Relaxed crystal structures

Hg2Zn2OF6 (Fd-3m), relaxed in r2SCAN:
{"group": "Fd-3m", "origin": 2, "cell": {"a": 10.426}, "sites": [["Hg", "16c", 0, 0, 0], ["Zn", "16d", 0.5, 0.5, 0.5], ["O", "8a", 0.125, 0.125, 0.125], ["F", "48f", 0.4246, 0.125, 0.125]]}

Pb2Ac2O7 (Fd-3m), relaxed in r2SCAN:
{"group": "Fd-3m", "origin": 2, "cell": {"a": 11.219}, "sites": [["Ac", "16c", 0, 0, 0], ["Pb", "16d", 0.5, 0.5, 0.5], ["O", "8a", 0.125, 0.125, 0.125], ["O", "48f", 0.4154, 0.125, 0.125]]}

Ca2Bi2O7 (Fd-3m), relaxed in r2SCAN:
{"group": "Fd-3m", "origin": 2, "cell": {"a": 10.764}, "sites": [["Ca", "16c", 0, 0, 0], ["Bi", "16d", 0.5, 0.5, 0.5], ["O", "8a", 0.125, 0.125, 0.125], ["O", "48f", 0.4192, 0.125, 0.125]]}

Hg4OF6 (Fd-3m), relaxed in r2SCAN:
{"group": "Fd-3m", "origin": 2, "cell": {"a": 11.078}, "sites": [["Hg", "16c", 0, 0, 0], ["Hg", "16d", 0.5, 0.5, 0.5], ["O", "8a", 0.125, 0.125, 0.125], ["F", "48f", 0.3974, 0.125, 0.125]]}

Hg4SeF6 (Fd-3m), relaxed in r2SCAN:
{"group": "Fd-3m", "origin": 2, "cell": {"a": 11.556}, "sites": [["Hg", "16c", 0, 0, 0], ["Hg", "16d", 0.5, 0.5, 0.5], ["Se", "8a", 0.125, 0.125, 0.125], ["F", "48f", 0.4077, 0.125, 0.125]]}

Pb2La2O7 (Imma), relaxed in r2SCAN:
{"group": "Imma", "cell": {"a": 7.773, "b": 10.988, "c": 7.823}, "sites": [["La", "4a", 0, 0, 0], ["La", "4d", 0.25, 0.25, 0.75], ["Pb", "4c", 0.25, 0.25, 0.25], ["Pb", "4b", 0, 0, 0.5], ["O", "4e", 0, 0.25, 0.1362], ["O", "8h", 0, 0.3903, 0.7462], ["O", "16j", 0.2167, 0.3819, 0.4547]]}

Pb2La2O7 (Cmc21), relaxed in r2SCAN:
{"group": "Cmc2_1", "cell": {"a": 3.952, "b": 27.882, "c": 6.108}, "sites": [["La", "4a", 0, 0.2883, 0.3029], ["La", "4a", 0, 0.4578, 0.8], ["Pb", "4a", 0, 0.8419, 0.7546], ["Pb", "4a", 0, 0.9266, 0.2764], ["O", "4a", 0, 0.0227, 0.0356], ["O", "4a", 0, 0.9149, 0.9281], ["O", "4a", 0, 0.8572, 0.3791], ["O", "4a", 0, 0.7768, 0.5572], ["O", "4a", 0, 0.7937, 0.0202], ["O", "4a", 0, 0.4548, 0.2066], ["O", "4a", 0, 0.3681, 0.7013]]}
